Relaxed structures: amorphous SiO2/HfO2 with an oxide layer of 75% Ge and 25% Tc

Each slab has the added oxide between SiO2 below and HfO2 above. Learned potentials melted, quenched and relaxed it. DFT then relaxed only its middle, for up to 12 steps.

A slab (Ge6Hf24O115Si24Tc2), relaxed in r2SCAN:
171
Lattice="10.5 0 0 0 10.5 0 0 0 30" pbc="T T F"
O 3.967 4.629 5.23
O 3.258 1.998 5.466
O 1.226 3.705 5.522
O 4.621 7.228 5.563
Si 2.859 3.557 5.825
O 6.643 5.344 5.893
Si 5.016 5.669 5.977
O 6.356 9.007 6.228
O 9.648 1.973 6.294
O 9.304 4.615 6.273
O 8.404 7.239 6.331
O 3.869 9.921 6.282
Si 10.417 3.417 6.504
Si 4.815 8.59 6.497
O 8.76 9.915 6.455
Si 3.644 0.997 6.712
Si 8.084 5.656 6.658
Si 7.81 8.662 6.86
Si 8.967 0.831 7.242
O 5.014 1.647 7.301
O 2.965 3.715 7.437
O 4.716 5.544 7.555
O 7.546 1.38 7.801
O 2.458 1.23 7.854
O 0.539 3.223 8.023
O 4.599 8.04 8.027
O 2.336 6.853 8.211
O 8.011 5.58 8.287
Si 6.07 1.26 8.448
Si 2.073 2.758 8.389
O 9.85 0.458 8.537
Si 3.93 6.607 8.453
O 7.625 8.585 8.493
O 5.637 10.237 8.816
O 10.43 6.488 9.011
O 0.984 8.976 9.102
Si 1.231 7.396 9.26
O 6 2.415 9.541
Si 9.023 5.797 9.525
Si 10.478 10.095 9.72
O 2.395 2.736 9.979
O 4.096 6.186 10.006
Si 8.055 8.415 10.04
O 9.134 4.438 10.402
O 8.208 6.861 10.427
O 9.432 9.112 10.404
Ge 5.551 9.938 10.603
O 1.78 7.18 10.754
O 0.326 0.691 10.891
O 7.044 9.193 11
Si 5.786 2.472 11.132
Si 2.979 6.216 11.204
Si 2.883 3.321 11.441
O 2.285 4.807 11.447
O 4.516 8.763 11.363
O 5.487 0.916 11.538
O 4.504 3.371 11.47
O 7.11 3.127 11.756
Si 8.558 3.853 11.818
O 1.402 9.153 12.21
Si 10.114 1.135 12.299
O 9.582 2.652 12.25
O 6.313 6.853 12.348
O 3.688 6.69 12.563
Si 4.952 7.695 12.557
O 8.988 0.051 12.743
O 2.403 2.636 12.81
O 8.382 5.138 12.802
O 8.779 7.821 12.845
Si 7.726 6.59 13.13
O 3.33 0.072 13.285
O 0.722 0.894 13.514
Tc 1.838 9.924 13.609
Si 8.944 9.22 13.657
O 4.99 8.42 14.003
O 10.353 9.078 14.54
Ge 2.233 3.055 14.558
O 0.552 3.601 14.672
O 7.38 6.72 14.705
O 2.313 8.59 14.744
O 7.742 9.314 14.722
O 3.209 4.385 15.083
O 0.439 6.374 15.363
Ge 3.994 8.275 15.424
O 2.626 1.585 15.479
Si 7.434 8.019 15.678
Ge 0.036 4.723 15.922
Ge 0.058 7.949 15.971
O 8.81 4.675 16.113
O 8.696 1.789 16.42
O 6.087 0.893 16.484
O 3.885 6.948 16.492
O 4.024 9.632 16.506
O 8.839 7.809 16.587
O 6.188 8.255 16.607
O 6.065 5.266 16.698
Hf 4.153 4.826 16.816
O 4.683 2.942 16.901
Hf 3.934 1.205 16.995
O 0.957 8.757 17.176
O 0.948 4.351 17.331
Tc 7.527 1.111 17.425
Ge 7.578 4.768 17.358
O 8.155 9.985 17.615
O 7.45 3.195 18.155
Hf 4.857 8.546 18.225
O 7.902 6.053 18.527
O 2.888 1.889 18.574
O 3.287 4.846 18.675
O 10.47 2.086 18.816
Hf 8.535 8.184 18.79
Hf 1.496 3.325 18.937
O 10.273 7.019 18.886
O 4.407 10.345 18.904
O 3.161 7.689 18.967
O 6.917 1.123 19.113
O 6.536 8.091 19.244
Hf 1.221 8.491 19.197
O 9.825 9.542 19.596
O 5.794 4.541 19.907
O 1.751 10.159 20.132
Hf 6.925 2.896 20.211
Hf 3.386 0.938 20.339
Hf 10.349 0.888 20.35
O 1.24 4.764 20.309
Hf 3.131 6.074 20.295
Hf 6.732 6.164 20.369
Hf 9.963 5.723 20.478
O 8.351 4.588 20.632
O 1.631 2.086 20.841
O 5.027 2.062 20.843
O 1.499 7.251 20.848
O 8.549 7.293 20.81
O 8.656 1.931 20.898
O 4.887 6.954 20.86
O 3.283 0.766 22.503
O 6.78 0.768 22.501
O 10.278 0.766 22.498
O 3.282 6.016 22.501
O 6.776 6.017 22.503
O 10.281 6.015 22.498
O 3.284 3.293 22.694
O 6.777 3.294 22.695
O 10.282 3.291 22.693
O 3.283 8.543 22.694
O 6.779 8.544 22.693
O 10.28 8.543 22.693
Hf 1.533 2.177 22.981
Hf 5.03 2.176 22.985
Hf 8.529 2.177 22.983
Hf 1.531 7.428 22.98
Hf 5.031 7.426 22.984
Hf 8.53 7.428 22.982
Hf 3.283 4.763 24.085
Hf 6.78 4.762 24.087
Hf 10.282 4.763 24.082
Hf 3.283 10.012 24.085
Hf 6.781 10.013 24.085
Hf 10.282 10.015 24.083
O 1.527 0.808 24.455
O 5.035 0.807 24.461
O 8.533 0.807 24.458
O 1.534 3.615 24.508
O 5.029 3.612 24.516
O 8.53 3.613 24.509
O 1.528 6.057 24.451
O 5.031 6.056 24.459
O 8.532 6.054 24.453
O 1.533 8.867 24.506
O 5.032 8.864 24.512
O 8.53 8.865 24.509

A slab (Ge6Hf24O115Si24Tc2), relaxed in r2SCAN:
171
Lattice="10.5 0 0 0 10.5 0 0 0 30" pbc="T T F"
O 2.502 4.258 5.155
O 5.231 5.897 5.377
O 10.445 3.09 5.574
Si 3.899 4.96 5.805
O 7.493 2.953 5.999
O 7.966 6.501 6.034
O 4.702 3.563 6.132
Si 1.437 3.488 6.168
Si 9.06 3.06 6.514
Si 6.396 6.218 6.521
O 0.376 6.528 6.547
O 2.119 2.193 6.832
O 3.147 6.063 6.777
Si 6.14 3.351 6.881
Si 9.309 6.097 6.917
O 9.16 4.525 7.158
O 5.918 7.503 7.377
O 9.952 9.249 7.37
O 9.197 1.808 7.547
O 1.319 4.409 7.528
O 6.425 4.864 7.458
Si 1.668 5.991 7.468
O 5.834 2.175 7.951
O 5.696 10.062 8.116
O 3.481 0.656 8.197
Si 2.323 1.757 8.385
O 9.209 6.753 8.365
Si 9.294 8.414 8.521
Si 6.169 8.598 8.537
Si 5.029 0.92 8.616
O 7.749 8.847 8.728
O 0.892 1.212 8.906
O 1.892 6.64 8.947
Si 9.854 1.72 9.03
O 2.977 2.624 9.692
O 9.819 3.131 9.847
O 9.029 0.64 9.896
O 10.294 8.293 9.851
O 5.542 8.312 10.015
Si 0.663 6.947 10.054
O 5.138 1.166 10.201
O 10.22 5.628 10.362
Si 4.145 2.289 10.816
Si 9.357 4.346 10.781
O 5.006 3.671 11.033
O 7.739 4.309 10.955
O 1.469 7.188 11.441
Si 9.126 0.423 11.471
O 4.098 6.932 11.536
Si 5.159 8.173 11.569
Si 6.407 3.871 11.834
O 10.461 10.171 11.894
O 1.351 2.498 12.022
O 7.691 10.45 12.14
O 3.702 1.585 12.234
O 9.081 1.849 12.334
Si 2.716 6.64 12.258
O 4.507 9.507 12.274
O 9.951 4.27 12.397
O 2.448 4.978 12.406
O 6.415 7.663 12.467
O 6.544 2.441 12.586
Tc 1.108 3.862 12.935
Si 7.645 1.37 12.999
O 6.251 4.982 12.984
Si 3.691 0.176 13.086
O 8.759 6.527 13.223
O 2.166 10.175 13.269
Si 0.591 9.898 13.356
Ge 7.035 6.427 13.508
O 0.254 8.354 13.646
O 2.83 7.278 13.725
Si 9.94 7.086 14.177
O 0.624 5.924 14.392
O 10.438 0.318 14.505
O 1.289 3.386 14.531
O 6.296 9.204 14.452
O 4.248 0.465 14.628
O 7.668 1.155 14.582
O 6.797 6.248 15.25
Ge 2.158 6.612 15.182
Ge 9.148 0.951 15.504
O 9.27 7.522 15.574
O 3.503 5.635 15.67
O 3.785 8.594 15.68
Tc 5.322 9.267 15.8
O 9.581 2.554 15.988
O 4.531 3.251 16.24
Hf 3.828 1.501 16.509
O 1.446 7.416 16.528
O 1.958 1.893 16.636
Si 6.724 6.564 16.825
O 8.809 10.417 16.828
O 5.514 0.193 16.906
O 6.146 8.096 16.903
Ge 3.944 4.655 17.079
Hf 0.487 3.053 17.236
O 9.984 5.095 17.325
Hf 10.143 7.151 17.259
O 5.538 5.625 17.533
O 2.197 4.53 17.693
O 7.972 6.54 17.864
O 10.369 1.555 18.526
O 4.059 1.445 18.561
O 10.103 8.728 18.625
Hf 8.893 0.069 18.795
O 7.227 1.327 18.818
O 4.116 9.141 18.825
O 4.304 4.047 18.855
O 7.235 9.282 18.994
O 7.24 4.169 19.107
Hf 5.528 0.032 19.154
O 0.376 3.865 19.237
Hf 9.09 5.077 19.239
Ge 5.676 5.006 19.45
Ge 1.898 5.127 19.389
O 0.541 6.335 19.363
O 3.142 6.356 19.551
O 5.773 6.637 20.105
Hf 3.801 8.017 20.34
Hf 3.762 2.499 20.355
Hf 0.241 2.272 20.502
Hf 7.299 2.48 20.474
O 8.843 6.652 20.452
Hf 0.133 8.017 20.457
Hf 7.295 7.99 20.482
O 2.057 1.51 20.569
O 8.989 1.257 20.654
O 5.476 1.388 20.719
O 2.257 4.113 20.834
O 9.02 3.822 20.913
O 1.966 8.788 20.859
O 5.551 3.955 20.957
O 5.557 9.152 20.958
O 9.033 9.181 20.952
O 0.281 2.738 22.584
O 3.778 2.738 22.584
O 7.28 2.74 22.583
O 0.282 7.989 22.586
O 3.779 7.989 22.587
O 7.283 7.989 22.586
O 0.285 0.014 22.78
O 3.784 0.014 22.78
O 7.285 0.015 22.777
O 0.286 5.266 22.781
O 3.785 5.265 22.78
O 7.286 5.267 22.778
Hf 2.035 4.15 23.07
Hf 5.535 4.151 23.068
Hf 9.035 4.152 23.068
Hf 2.034 9.4 23.072
Hf 5.534 9.402 23.069
Hf 9.034 9.402 23.07
Hf 0.285 1.487 24.168
Hf 3.785 1.487 24.169
Hf 7.286 1.488 24.167
Hf 0.287 6.737 24.171
Hf 3.787 6.735 24.171
Hf 7.287 6.736 24.17
O 2.031 2.78 24.543
O 5.532 2.781 24.539
O 9.032 2.781 24.539
O 2.032 8.03 24.546
O 5.532 8.031 24.542
O 9.035 8.031 24.544
O 2.035 0.339 24.594
O 5.536 0.34 24.593
O 9.035 0.339 24.594
O 2.038 5.588 24.595
O 5.537 5.59 24.594
O 9.036 5.59 24.594

A slab (Ge6Hf24O115Si24Tc2), relaxed in r2SCAN:
171
Lattice="10.5 0 0 0 10.5 0 0 0 30" pbc="T T F"
O 4.016 4.548 5.329
O 1.372 5.433 5.448
O 9.2 5.596 5.401
O 5.059 8.904 5.41
O 6.581 5.103 5.535
O 3.246 7.139 5.508
O 7.426 7.683 5.574
O 7.062 10.428 5.647
O 5.934 2.507 5.693
O 8.515 2.015 5.796
O 2.529 9.743 5.787
Si 2.9 5.617 5.916
O 0.161 3.307 5.969
Si 5.436 4.038 6
Si 7.759 6.128 5.983
O 0.315 0.647 6.099
Si 0.003 4.905 6.122
Si 3.629 8.592 6.08
Si 6.535 8.962 6.076
Si 7.073 1.446 6.226
Si 9.963 1.967 6.499
Si 1.467 10.311 6.872
O 2.956 5.472 7.542
O 5.168 4.098 7.616
O 7.894 6.068 7.594
O 0.84 8.974 7.59
O 10.377 5.223 7.721
O 3.792 8.636 7.716
O 6.391 8.9 7.715
O 7.075 1.338 7.845
O 2.117 0.875 7.946
O 9.82 1.981 8.119
O 5.305 6.587 8.075
Si 4.356 5.309 8.34
O 4.625 1.343 8.424
Si 5.158 8.145 8.457
Si 9.157 5.873 8.574
O 9.658 7.346 9.05
Si 0.06 8.684 8.991
Si 3.186 1.154 9.146
Si 6.097 1.598 9.089
O 9.677 10.026 9.201
Si 9.82 1.112 9.465
O 6.499 3.044 9.731
O 8.65 4.854 9.744
O 4.051 5.268 9.913
O 5.08 8.302 10.046
O 3.204 2.466 10.133
O 1.113 8.566 10.204
O 3.039 10.399 10.16
O 6.124 0.498 10.283
O 0.635 1.522 10.338
O 8.585 1.462 10.423
Si 7.438 4.109 10.546
O 6.415 5.231 11.047
Si 2.091 9.472 11.102
Si 4.832 5.299 11.341
Si 4.652 8.234 11.612
Si 3.531 2.59 11.733
Si 5.857 0.46 11.875
O 8.005 3.414 11.907
O 3.094 8.517 11.89
Si 0.851 1.398 11.962
Si 8.452 1.864 11.993
O 4.156 4.041 12.12
O 4.772 6.709 12.137
O 4.625 1.47 12.211
O 1.257 10.346 12.184
O 5.51 9.432 12.332
O 2.079 2.344 12.451
O 7.263 0.913 12.618
O 9.926 1.732 12.66
O 7.807 8.39 14.077
O 1.129 7.194 14.334
O 6.28 5.199 14.736
O 8.929 0.69 14.996
O 5.181 7.641 15.014
Ge 7.888 9.823 14.976
O 3.303 10.073 15.227
Hf 7.082 6.891 15.279
O 6.078 2.471 15.41
O 9.214 6.385 15.458
O 6.166 10.206 15.55
Ge 4.682 9.115 15.643
Tc 0.419 6.612 15.733
Ge 6.014 4.093 16.032
O 1.114 5.137 16.107
O 0.713 0.81 16.495
O 8.532 9.456 16.669
Ge 9.527 0.53 16.809
Hf 2.596 0.401 16.924
Hf 6.241 1.292 16.946
O 0.742 7.798 17.028
O 4.598 4.208 17.077
O 7.437 4.261 17.056
O 7.121 7.42 17.122
O 4.241 1.489 17.291
O 8.26 1.653 17.383
O 4.229 9.18 17.401
Hf 7.741 8.7 18.515
O 6.432 10.332 18.515
O 2.176 9.913 18.61
O 9.797 10.167 18.574
O 2.3 1.979 18.68
O 6.157 2.482 18.735
Hf 4.131 3.141 18.694
Hf 8.174 3.409 18.697
O 9.504 4.923 18.684
O 2.321 4.364 18.85
O 10.044 2.435 18.899
O 6.012 5.358 18.897
O 2.864 7.399 18.999
Ge 4.268 8.477 19.044
O 9.373 7.679 19.132
Hf 0.78 8.413 19.065
O 5.892 7.845 19.288
Ge 1.053 3.115 19.47
Hf 6.296 0.837 20.245
Hf 2.587 0.557 20.276
Hf 9.648 0.725 20.296
O 4.33 1.595 20.284
Hf 2.611 5.769 20.269
Hf 9.47 5.961 20.262
O 7.995 1.882 20.36
Tc 6.046 6.073 20.402
O 0.864 6.862 20.379
O 4.146 9.534 20.485
O 4.343 4.36 20.571
O 7.698 4.521 20.617
O 7.866 9.796 20.62
O 0.772 4.387 20.736
O 7.561 6.955 20.715
O 0.796 9.639 20.727
O 0.964 1.742 20.77
O 4.461 6.776 20.878
O 6.074 0.257 22.348
O 2.572 5.506 22.339
O 6.074 5.507 22.338
O 9.573 5.506 22.337
O 2.571 0.258 22.35
O 9.571 0.257 22.353
O 2.573 2.977 22.538
O 6.07 2.978 22.538
O 9.571 2.979 22.539
O 2.572 8.232 22.543
O 6.071 8.231 22.542
O 9.572 8.231 22.543
Hf 0.822 4.092 22.82
Hf 4.322 4.091 22.822
Hf 7.821 4.093 22.82
Hf 0.822 9.345 22.835
Hf 4.323 9.344 22.833
Hf 7.822 9.345 22.834
Hf 2.572 1.508 23.933
Hf 6.071 1.506 23.932
Hf 9.57 1.51 23.934
Hf 2.572 6.753 23.925
Hf 6.071 6.754 23.925
Hf 9.571 6.752 23.925
O 0.823 0.212 24.31
O 4.326 0.21 24.307
O 7.82 0.211 24.309
O 0.822 2.654 24.349
O 0.821 5.457 24.295
O 4.323 5.457 24.295
O 7.824 5.458 24.295
O 4.32 2.652 24.353
O 7.82 2.654 24.351
O 0.822 7.898 24.354
O 4.32 7.898 24.355
O 7.82 7.898 24.353

A slab (Ge6Hf24O115Si24Tc2), relaxed in r2SCAN:
171
Lattice="10.5 0 0 0 10.5 0 0 0 30" pbc="T T F"
O 6.726 3.791 5.131
O 4.233 2.712 5.201
O 1.91 1.123 5.591
O 9.252 4.657 5.628
Si 5.255 3.833 5.816
O 4.84 5.424 5.795
O 0.233 6.815 5.944
O 0.331 9.541 5.966
Si 3.357 1.663 6.117
Si 7.985 3.82 6.159
O 4.16 0.255 6.345
O 8.543 8.26 6.42
O 8.288 2.269 6.478
Si 10.364 5.351 6.583
Si 10.164 8.204 6.58
Si 1.011 0.326 6.692
O 1.026 4.237 6.726
O 6.202 9.382 6.819
O 4.175 7.852 6.951
Si 4.406 6.244 7.161
Si 4.647 9.438 7.198
O 10.489 1.35 7.398
O 2.946 2.609 7.399
O 5.408 3.419 7.413
O 7.623 4.59 7.549
Si 7.622 9.087 7.473
O 3.037 5.492 7.552
Si 8.918 1.454 7.716
Si 2.288 4.052 7.727
O 8.337 10.475 7.81
O 1.908 10.267 7.917
O 9.9 5.67 8.115
O 10.433 8.205 8.194
Si 6.268 4.406 8.402
O 5.475 5.844 8.37
O 4.267 9.809 8.739
O 7.386 8.302 8.858
O 8.599 2.178 9.114
Si 10.288 6.881 9.121
Si 2.783 10.253 9.247
O 1.976 4.02 9.332
O 6.616 3.693 9.841
O 1.162 6.483 9.859
O 2.813 1.099 10.197
O 2.052 9.142 10.17
O 9.153 7.068 10.268
Si 7.735 2.604 10.407
Si 7.887 8.067 10.354
Si 1.719 5.112 10.509
O 8.319 9.485 10.998
O 7.048 1.301 11.134
O 6.603 7.475 11.156
O 3.079 5.492 11.344
O 8.802 3.242 11.449
O 4.258 9.024 11.399
O 0.61 4.526 11.526
O 0.667 1.926 11.572
Si 2.152 1.329 11.678
Si 2.655 9.056 11.663
Si 7.512 10.475 12.005
Si 10.304 3.233 12.065
Si 5.511 8.249 12.076
O 2.208 7.74 12.433
O 2.208 10.403 12.457
Si 3.213 6.47 12.645
O 3.048 2.34 12.66
O 6.346 9.526 12.682
O 4.733 7.05 12.893
O 8.517 0.466 13.154
O 5.529 1.472 13.725
O 10.267 3.241 13.663
O 2.57 5.741 13.92
Tc 4.217 2.43 14.089
O 4.765 3.996 14.195
Ge 8.797 0.068 14.829
O 10.089 9.42 14.943
O 10.395 6.299 15.092
Si 10.2 2.897 15.249
Ge 1.631 6.499 15.189
O 1.981 8.196 15.449
O 9.365 1.548 15.541
O 3.616 1.909 15.623
O 7.379 10.309 15.764
O 1.18 2.779 15.871
O 9.353 3.967 16.072
Ge 0.68 9.078 16.281
O 2.169 5.514 16.495
Ge 9.502 5.66 16.477
O 5.908 7.793 16.471
O 7.81 5.993 16.639
O 6.726 2.871 16.741
O 1.392 0.036 16.96
O 5.012 10.253 16.985
Hf 7.165 1.101 17.301
Hf 2.089 1.788 17.316
O 10.418 8.03 17.423
O 4.581 4.807 17.48
Hf 6.637 4.72 17.627
Ge 3.295 5.909 17.745
Tc 5.254 8.713 17.702
O 3.753 7.652 17.816
O 10.225 5.535 18.079
O 8.821 0.841 18.314
O 6.657 9.062 18.736
O 3.42 1.686 18.902
O 1.001 2.551 18.863
O 6.107 1.468 19.088
O 2.135 5.949 19.078
O 6.284 6.063 19.079
O 7.865 3.943 19.157
Hf 0.014 7.359 19.383
O 4.228 9.507 19.406
O 1.099 9.218 19.499
Hf 10.026 4.031 19.569
Hf 9.98 0.189 19.851
Ge 4.652 0.674 19.856
O 9.087 8.69 19.951
O 9.346 2.411 20.448
O 9.281 5.856 20.375
Hf 7.407 2.152 20.7
Hf 2.241 2.332 20.709
Hf 7.28 5.598 20.67
Hf 2.603 9.058 20.836
Hf 7.293 9.173 20.779
O 3.49 3.869 20.851
Hf 2.709 5.692 20.992
O 3.674 7.403 21.04
O 8.455 0.302 21.113
O 0.897 4.048 21.134
O 6 0.363 21.205
O 3.406 0.607 21.157
O 0.863 0.674 21.233
O 1.075 7.309 21.188
O 6.419 3.853 21.298
O 6.54 7.424 21.314
O 2.106 2.188 22.908
O 7.356 2.191 22.907
O 2.104 5.679 22.909
O 7.355 5.681 22.909
O 2.102 9.179 22.905
O 7.352 9.184 22.904
O 4.829 2.181 23.108
O 10.077 2.182 23.102
O 4.826 5.679 23.109
O 10.076 5.681 23.105
O 4.824 9.177 23.102
O 10.075 9.183 23.096
Hf 0.69 0.432 23.388
Hf 5.938 0.429 23.39
Hf 0.693 3.932 23.392
Hf 5.943 3.931 23.396
Hf 0.689 7.431 23.389
Hf 5.938 7.429 23.392
Hf 3.354 2.178 24.495
Hf 8.604 2.18 24.492
Hf 3.353 5.676 24.497
Hf 8.604 5.681 24.494
Hf 3.351 9.175 24.493
Hf 8.603 9.181 24.488
O 2.056 0.433 24.862
O 4.496 0.423 24.915
O 7.307 0.435 24.861
O 9.748 0.429 24.913
O 2.059 3.931 24.87
O 4.502 3.927 24.921
O 7.31 3.934 24.871
O 9.752 3.93 24.915
O 2.056 7.428 24.864
O 4.497 7.428 24.919
O 7.308 7.436 24.863
O 9.749 7.434 24.914

A slab (Ge6Hf24O115Si24Tc2), relaxed in r2SCAN:
171
Lattice="10.5 0 0 0 10.5 0 0 0 30" pbc="T T F"
O 2.177 1.953 5.048
O 4.917 3.121 5.31
O 10.025 1.533 5.466
O 7.594 2.522 5.562
O 1.139 9.95 5.568
O 7.888 10.375 5.695
Si 1.027 1.058 5.826
Si 3.613 2.255 5.821
O 4.228 0.771 5.995
Si 8.544 1.323 6.111
Si 6.32 3.353 6.147
O 7.317 7.693 6.092
O 6.665 4.953 6.154
O 0.892 7.412 6.307
O 9.104 5.886 6.428
O 3.289 8.769 6.446
O 0.946 4.78 6.649
Si 1.653 8.799 6.615
Si 7.544 6.204 6.735
Si 7.343 9.203 6.695
Si 0.102 6.146 6.956
Si 4.272 9.977 6.965
O 3.107 3.1 7.121
O 5.803 9.532 7.087
O 1.308 1.248 7.432
O 6.145 2.661 7.625
Si 2.081 4.221 7.656
O 8.712 1.345 7.755
O 3.034 5.487 8.012
O 8.376 9.32 7.975
O 1.35 9.315 8.157
O 3.615 0.023 8.35
O 7.179 6.339 8.313
Si 2.012 0.276 8.543
O 10.498 6.438 8.536
Si 8.544 0.18 8.879
O 1.414 3.701 9.036
Si 5.937 3.081 9.209
O 5.184 4.524 9.277
Si 3.942 5.572 9.353
O 4.306 7.138 9.467
O 7.118 0.305 9.746
O 5.063 1.881 9.886
Si 7.502 6.826 9.858
O 9.705 0.205 9.965
O 1.836 0.899 9.989
O 7.33 3.194 10.085
Si 10.482 6.768 10.085
O 8.984 7.36 10.089
O 6.561 8.062 10.211
Si 5.683 0.505 10.539
Si 1.62 4.302 10.531
O 4.721 9.681 10.483
O 3.024 5.104 10.608
Si 5.001 8.095 10.585
O 0.431 5.368 10.797
O 0.707 7.947 10.941
O 7.369 5.848 11.163
Si 1.74 1.438 11.495
O 1.708 3.05 11.547
Si 9.496 0.388 11.575
Si 7.842 3.047 11.645
O 8.453 1.561 11.875
O 4.599 7.353 11.967
O 5.737 0.758 12.145
O 8.925 4.165 12.135
O 0.389 0.892 12.192
O 9.234 9.423 12.205
Si 10.359 8.236 12.334
O 2.849 0.676 12.395
Si 8.395 5.685 12.449
O 6.617 3.219 12.684
O 9.563 6.837 12.659
Ge 5.6 1.988 13.386
O 1.008 8.747 13.363
Ge 2.269 9.973 13.558
Ge 4.55 7.587 13.69
O 7.58 5.697 13.838
O 3.72 9.091 13.877
O 4.351 3.093 13.978
O 6.129 8.022 14.254
O -0.001 2.645 14.701
O 3.863 6.275 14.683
O 5.989 1.115 14.833
O 1.929 0.394 14.973
Ge 7.311 6.977 15.005
O 8.699 7.931 15.39
O 8.036 3.269 15.513
Hf 4.175 4.274 15.503
O 1.346 6.618 15.72
Tc 9.47 2.545 16.02
O 9.115 0.833 16.217
O 2.542 3.579 16.289
O 3.252 8.707 16.323
O 6.657 6.174 16.401
Tc 2.613 7.147 16.625
Hf 5.751 0.662 16.698
O 5.284 3.277 16.832
O 0.439 9.169 16.894
Hf 8.903 9.187 16.894
O 6.929 9.66 16.873
Hf 1.91 10.447 16.865
O 3.849 5.907 17.121
O 10.192 3.72 17.255
O 3.835 0.71 17.512
O 0.785 1.403 17.659
O 7.043 1.679 17.864
Hf 1.544 3.35 17.954
Ge 6.239 3.297 18.347
O 2.001 7.371 18.265
O 8.618 7.585 18.276
O 7.693 4.282 18.355
Hf 7.095 6.164 18.358
O 5.318 7.297 18.718
O 9.072 10.129 18.899
O 2.51 4.762 18.96
Ge 3.991 5.73 19.009
O 5.465 4.847 19.111
O 2.02 10.037 19.064
O 5.57 10.263 19.303
Hf 3.744 0.6 19.644
Hf 0.245 0.71 19.66
Hf 7.426 0.694 19.696
O 2.063 2.17 19.706
O 5.577 2.334 19.759
O 9.111 1.985 19.936
Hf 9.069 8.151 20.214
Hf 1.873 8.216 20.289
Hf 5.564 8.431 20.341
O 7.383 6.696 20.432
O 3.571 6.658 20.458
O 0.286 6.821 20.462
O 3.718 9.257 20.66
O 7.404 9.31 20.661
O 0.224 9.372 20.654
O 0.302 4.005 21.348
O 3.807 4.026 21.402
O 7.323 3.999 21.408
O 0.427 1.447 21.592
O 3.811 1.456 21.551
O 7.228 1.451 21.598
Hf 2.058 3.039 21.775
Hf 9.058 3.028 21.784
Hf 5.558 3.054 21.796
O 2.034 7.468 22.203
O 5.536 7.467 22.197
O 9.048 7.464 22.202
Hf 0.306 5.931 22.401
Hf 3.806 5.934 22.4
Hf 7.31 5.932 22.399
O 2.055 4.945 22.898
O 5.556 4.948 22.897
O 9.054 4.941 22.907
O 2.039 10.039 22.879
O 5.544 10.04 22.868
O 9.039 10.035 22.882
Hf 0.284 0.637 23.427
Hf 3.786 0.64 23.416
Hf 7.287 0.639 23.428
O 2.044 1.975 23.582
O 5.543 1.975 23.584
O 9.046 1.971 23.6
Hf 2.041 8.371 24.008
Hf 5.542 8.376 24.003
Hf 9.045 8.367 24.01
O 0.296 7.116 24.146
O 3.795 7.12 24.14
O 7.295 7.122 24.137
O 0.291 9.557 24.728
O 3.797 9.562 24.72
O 7.285 9.56 24.728
